Relaxed structures from a DFT study of RuO2 adsorbed on Ru(0001) precovered with 7.9 CO per nm²

They can include metastable forms and reference structures, such as a clean host or a free molecule. Learned potentials proposed many of the starting structures, and made any amorphous part.

A slab (C8O10Ru65), relaxed in rev-vdW-DF2 with the first 32 atoms held:
83
Lattice="10.8425 0 0 -5.4212 9.3898 0 0 0 22.5" pbc="T T F"
Ru 0 1.565 6
Ru 2.711 1.565 6
Ru 5.421 1.565 6
Ru 8.132 1.565 6
Ru -1.355 3.912 6
Ru 1.355 3.912 6
Ru 4.066 3.912 6
Ru 6.777 3.912 6
Ru -2.711 6.26 6
Ru 0 6.26 6
Ru 2.711 6.26 6
Ru 5.421 6.26 6
Ru -4.066 8.607 6
Ru -1.355 8.607 6
Ru 1.355 8.607 6
Ru 4.066 8.607 6
Ru 1.355 0.783 8.138
Ru 4.066 0.783 8.138
Ru 6.777 0.783 8.138
Ru 9.487 0.783 8.138
Ru 0 3.13 8.138
Ru 2.711 3.13 8.138
Ru 5.421 3.13 8.138
Ru 8.132 3.13 8.138
Ru -1.355 5.477 8.138
Ru 1.355 5.477 8.138
Ru 4.066 5.477 8.138
Ru 6.777 5.477 8.138
Ru -2.711 7.825 8.138
Ru 0 7.825 8.138
Ru 2.711 7.825 8.138
Ru 5.421 7.825 8.138
Ru 0.017 1.564 10.247
Ru 2.705 1.562 10.239
Ru 5.428 6.254 10.244
Ru -4.063 8.614 10.248
Ru -1.38 8.611 10.211
Ru 4.097 8.605 10.204
Ru 5.441 1.558 10.276
Ru 8.111 1.565 10.272
Ru -1.348 3.884 10.268
Ru 1.349 3.931 10.279
Ru 4.069 3.894 10.256
Ru 6.794 3.896 10.259
Ru 0.014 6.243 10.267
Ru 2.707 6.24 10.263
Ru -2.712 6.257 10.261
Ru 1.368 8.61 10.293
Ru 6.754 5.444 12.29
Ru -0.144 7.787 12.301
Ru 2.881 7.787 12.3
Ru 5.401 7.822 12.339
Ru 1.351 0.781 12.353
Ru 4.043 0.774 12.37
Ru 9.507 0.783 12.378
Ru 0.008 3.118 12.372
Ru 2.661 3.132 12.41
Ru 5.476 3.122 12.423
Ru 8.113 3.111 12.37
Ru 4.112 5.481 12.426
Ru -2.691 7.813 12.417
Ru 6.785 0.763 12.477
Ru -1.396 5.475 12.466
Ru 1.365 5.52 12.485
C -1.298 3.981 13.844
C -4.08 8.46 13.818
C -1.753 6.703 14.019
Ru 1.379 7.867 14.129
C 3.982 0.685 14.279
C 9.55 0.791 14.29
C 2.306 3.202 14.284
C 5.785 3.151 14.305
C 4.291 5.816 14.291
O 6.78 0.294 14.429
O 1.344 6.04 14.417
O -1.333 3.762 15.01
O -4.182 8.601 14.992
O -1.726 6.829 15.187
O 3.929 0.622 15.426
O 9.592 0.786 15.439
O 2.126 3.235 15.422
O 5.962 3.175 15.444
O 4.398 6.005 15.425

A slab (C8O10Ru65), relaxed in rev-vdW-DF2 with the first 32 atoms held:
83
Lattice="10.8425 0 0 -5.4212 9.3898 0 0 0 22.5" pbc="T T F"
Ru 0 1.565 6
Ru 2.711 1.565 6
Ru 5.421 1.565 6
Ru 8.132 1.565 6
Ru -1.355 3.912 6
Ru 1.355 3.912 6
Ru 4.066 3.912 6
Ru 6.777 3.912 6
Ru -2.711 6.26 6
Ru 0 6.26 6
Ru 2.711 6.26 6
Ru 5.421 6.26 6
Ru -4.066 8.607 6
Ru -1.355 8.607 6
Ru 1.355 8.607 6
Ru 4.066 8.607 6
Ru 1.355 0.783 8.138
Ru 4.066 0.783 8.138
Ru 6.777 0.783 8.138
Ru 9.487 0.783 8.138
Ru 0 3.13 8.138
Ru 2.711 3.13 8.138
Ru 5.421 3.13 8.138
Ru 8.132 3.13 8.138
Ru -1.355 5.477 8.138
Ru 1.355 5.477 8.138
Ru 4.066 5.477 8.138
Ru 6.777 5.477 8.138
Ru -2.711 7.825 8.138
Ru 0 7.825 8.138
Ru 2.711 7.825 8.138
Ru 5.421 7.825 8.138
Ru 5.432 6.247 10.248
Ru -4.067 8.595 10.249
Ru -1.386 8.633 10.214
Ru 4.094 8.612 10.217
Ru 5.448 1.542 10.296
Ru 0.013 1.555 10.251
Ru 2.718 1.57 10.252
Ru 8.117 1.562 10.269
Ru -1.362 3.898 10.262
Ru 1.377 3.91 10.272
Ru 4.067 3.902 10.26
Ru 6.784 3.9 10.269
Ru 0.007 6.222 10.26
Ru -2.705 6.255 10.251
Ru 2.703 6.251 10.266
Ru 1.38 8.599 10.284
Ru 4.039 0.768 12.303
Ru 2.703 3.118 12.314
Ru 8.128 3.096 12.328
Ru -1.37 5.449 12.307
Ru -0.122 7.768 12.262
Ru 2.864 7.774 12.314
Ru 1.393 0.795 12.425
Ru 9.484 0.788 12.389
Ru 5.423 3.051 12.417
Ru 0.001 3.157 12.423
Ru 4.061 5.437 12.419
Ru 6.801 5.42 12.406
Ru -2.648 7.815 12.435
Ru 5.416 7.795 12.385
Ru 6.782 0.739 12.477
Ru 1.344 5.504 12.488
Ru 1.325 7.85 14.138
C 5.017 2.497 14.2
C 7.164 4.891 14.2
C 9.397 0.899 14.289
C 1.671 1.031 14.287
C -0.13 3.545 14.285
C 3.941 5.242 14.309
C -2.243 7.703 14.287
C 5.56 7.709 14.281
O 6.697 0.274 14.433
O 1.257 6.032 14.434
O 4.787 2.221 15.3
O 7.353 4.633 15.315
O 9.373 0.948 15.441
O 1.838 1.166 15.423
O -0.232 3.753 15.416
O -1.993 7.633 15.414
O 5.627 7.675 15.433
O 3.888 5.125 15.454

A slab (C8O10Ru65), relaxed in rev-vdW-DF2 with the first 32 atoms held:
83
Lattice="10.8425 0 0 -5.4212 9.3898 0 0 0 22.5" pbc="T T F"
Ru 0 1.565 6
Ru 2.711 1.565 6
Ru 5.421 1.565 6
Ru 8.132 1.565 6
Ru -1.355 3.912 6
Ru 1.355 3.912 6
Ru 4.066 3.912 6
Ru 6.777 3.912 6
Ru -2.711 6.26 6
Ru 0 6.26 6
Ru 2.711 6.26 6
Ru 5.421 6.26 6
Ru -4.066 8.607 6
Ru -1.355 8.607 6
Ru 1.355 8.607 6
Ru 4.066 8.607 6
Ru 1.355 0.783 8.138
Ru 4.066 0.783 8.138
Ru 6.777 0.783 8.138
Ru 9.487 0.783 8.138
Ru 0 3.13 8.138
Ru 2.711 3.13 8.138
Ru 5.421 3.13 8.138
Ru 8.132 3.13 8.138
Ru -1.355 5.477 8.138
Ru 1.355 5.477 8.138
Ru 4.066 5.477 8.138
Ru 6.777 5.477 8.138
Ru -2.711 7.825 8.138
Ru 0 7.825 8.138
Ru 2.711 7.825 8.138
Ru 5.421 7.825 8.138
Ru -1.359 3.887 10.238
Ru 4.062 3.891 10.241
Ru 5.438 6.253 10.24
Ru -4.062 8.604 10.248
Ru -1.377 8.611 10.209
Ru 4.097 8.603 10.205
Ru 0.011 1.563 10.254
Ru 2.705 1.574 10.25
Ru 5.447 1.555 10.274
Ru 8.116 1.565 10.272
Ru 1.365 3.924 10.309
Ru 6.8 3.896 10.259
Ru 0.016 6.235 10.261
Ru 2.709 6.247 10.264
Ru -2.71 6.254 10.264
Ru 1.37 8.606 10.29
Ru 6.756 5.441 12.292
Ru -0.139 7.78 12.298
Ru 2.885 7.786 12.305
Ru 5.399 7.811 12.339
Ru 1.363 0.763 12.367
Ru 4.048 0.779 12.372
Ru 9.502 0.768 12.375
Ru 2.706 3.108 12.373
Ru 5.471 3.115 12.416
Ru 8.117 3.104 12.366
Ru -1.399 5.474 12.448
Ru 4.102 5.465 12.42
Ru -2.688 7.814 12.415
Ru 6.784 0.755 12.473
Ru 0.031 3.124 12.457
Ru 1.379 5.532 12.496
C -4.076 8.442 13.825
C -1.323 3.96 13.863
C 1.321 2.895 13.983
C -1.722 6.712 14.005
Ru 1.381 7.869 14.136
C 3.934 0.773 14.28
C 9.541 0.799 14.288
C 5.794 3.14 14.297
C 4.204 5.684 14.308
O 6.767 0.296 14.427
O 1.323 6.038 14.418
O -1.53 3.81 15.022
O -4.197 8.549 15
O 1.515 2.861 15.141
O -1.681 6.848 15.172
O 3.848 0.754 15.427
O 9.588 0.813 15.436
O 5.991 3.164 15.431
O 4.274 5.826 15.45

A slab (C8O10Ru65), relaxed in rev-vdW-DF2 with the first 32 atoms held:
83
Lattice="10.8425 0 0 -5.4212 9.3898 0 0 0 22.5" pbc="T T F"
Ru 0 1.565 6
Ru 2.711 1.565 6
Ru 5.421 1.565 6
Ru 8.132 1.565 6
Ru -1.355 3.912 6
Ru 1.355 3.912 6
Ru 4.066 3.912 6
Ru 6.777 3.912 6
Ru -2.711 6.26 6
Ru 0 6.26 6
Ru 2.711 6.26 6
Ru 5.421 6.26 6
Ru -4.066 8.607 6
Ru -1.355 8.607 6
Ru 1.355 8.607 6
Ru 4.066 8.607 6
Ru 1.355 0.783 8.138
Ru 4.066 0.783 8.138
Ru 6.777 0.783 8.138
Ru 9.487 0.783 8.138
Ru 0 3.13 8.138
Ru 2.711 3.13 8.138
Ru 5.421 3.13 8.138
Ru 8.132 3.13 8.138
Ru -1.355 5.477 8.138
Ru 1.355 5.477 8.138
Ru 4.066 5.477 8.138
Ru 6.777 5.477 8.138
Ru -2.711 7.825 8.138
Ru 0 7.825 8.138
Ru 2.711 7.825 8.138
Ru 5.421 7.825 8.138
Ru 0.023 1.559 10.249
Ru 2.724 1.562 10.245
Ru -2.7 6.258 10.247
Ru -4.063 8.596 10.246
Ru -1.378 8.636 10.221
Ru 4.098 8.621 10.221
Ru 5.443 1.542 10.29
Ru 8.118 1.562 10.271
Ru -1.36 3.899 10.271
Ru 1.36 3.908 10.274
Ru 4.073 3.919 10.26
Ru 6.788 3.898 10.265
Ru 0.009 6.23 10.261
Ru 2.717 6.238 10.283
Ru 5.422 6.247 10.252
Ru 1.374 8.6 10.277
Ru 4.053 0.781 12.305
Ru 8.126 3.107 12.322
Ru -1.37 5.459 12.314
Ru 4.089 5.465 12.329
Ru -0.119 7.777 12.267
Ru 2.849 7.768 12.306
Ru 1.38 0.776 12.4
Ru 9.481 0.798 12.392
Ru 5.443 3.085 12.431
Ru -0.029 3.158 12.418
Ru 2.729 3.156 12.408
Ru 6.805 5.442 12.415
Ru -2.646 7.831 12.425
Ru 5.395 7.789 12.399
Ru 6.763 0.745 12.478
Ru 1.359 5.523 12.475
Ru 1.328 7.852 14.149
C -0.344 3.634 14.238
C 1.432 0.825 14.298
C 9.299 0.926 14.285
C 5.51 2.847 14.319
C 2.711 3.495 14.284
C 7.205 5.202 14.256
C 5.228 7.522 14.276
C -2.23 7.839 14.279
O 6.599 0.275 14.428
O 1.345 6.035 14.435
O 9.223 0.989 15.433
O 2.713 3.68 15.422
O -0.521 3.88 15.353
O 7.443 5.082 15.382
O 5.118 7.375 15.417
O -1.966 7.847 15.406
O 1.461 0.851 15.451
O 5.548 2.725 15.464

A slab (C8O10Ru65), relaxed in rev-vdW-DF2 with the first 32 atoms held:
83
Lattice="10.8425 0 0 -5.4212 9.3898 0 0 0 22.5" pbc="T T F"
Ru 0 1.565 6
Ru 2.711 1.565 6
Ru 5.421 1.565 6
Ru 8.132 1.565 6
Ru -1.355 3.912 6
Ru 1.355 3.912 6
Ru 4.066 3.912 6
Ru 6.777 3.912 6
Ru -2.711 6.26 6
Ru 0 6.26 6
Ru 2.711 6.26 6
Ru 5.421 6.26 6
Ru -4.066 8.607 6
Ru -1.355 8.607 6
Ru 1.355 8.607 6
Ru 4.066 8.607 6
Ru 1.355 0.783 8.138
Ru 4.066 0.783 8.138
Ru 6.777 0.783 8.138
Ru 9.487 0.783 8.138
Ru 0 3.13 8.138
Ru 2.711 3.13 8.138
Ru 5.421 3.13 8.138
Ru 8.132 3.13 8.138
Ru -1.355 5.477 8.138
Ru 1.355 5.477 8.138
Ru 4.066 5.477 8.138
Ru 6.777 5.477 8.138
Ru -2.711 7.825 8.138
Ru 0 7.825 8.138
Ru 2.711 7.825 8.138
Ru 5.421 7.825 8.138
Ru 8.126 1.547 10.236
Ru 5.432 1.568 10.247
Ru -1.332 3.889 10.225
Ru 4.086 3.901 10.232
Ru 2.711 6.255 10.24
Ru -4.076 8.625 10.217
Ru 0.024 1.579 10.265
Ru 2.709 1.558 10.267
Ru 1.358 3.9 10.27
Ru 6.768 3.918 10.261
Ru -2.698 6.252 10.279
Ru -0.014 6.263 10.27
Ru 5.429 6.254 10.278
Ru -1.35 8.597 10.261
Ru 1.362 8.606 10.265
Ru 4.069 8.595 10.255
Ru 5.413 7.835 12.336
Ru -2.72 7.915 12.342
Ru 1.371 0.755 12.364
Ru 4.093 0.766 12.419
Ru 6.773 0.788 12.363
Ru 9.514 0.784 12.39
Ru 2.69 3.109 12.42
Ru 5.43 3.116 12.355
Ru 8.106 3.099 12.392
Ru -0.017 3.16 12.359
Ru -1.3 5.431 12.362
Ru 1.319 5.478 12.401
Ru 4.063 5.495 12.419
Ru 6.775 5.475 12.362
Ru -0.025 7.811 12.383
Ru 2.729 7.816 12.423
C 4.089 3.98 13.842
C 1.528 8.631 13.845
C 1.523 2.376 13.893
C 4.048 6.87 13.922
C 9.696 0.669 14.287
C 4.119 0.775 14.332
C 7.832 3.007 14.277
C 1.256 5.458 14.319
O 6.921 5.691 14.343
Ru -2.33 6.549 14.338
O 4.231 3.858 15.012
O 1.373 8.721 15.015
O 1.325 2.304 15.054
O 4.201 7.021 15.081
O 9.783 0.593 15.432
O 7.674 2.941 15.417
O 4.121 0.812 15.48
O 1.267 5.426 15.467
O -1.268 7.141 15.504
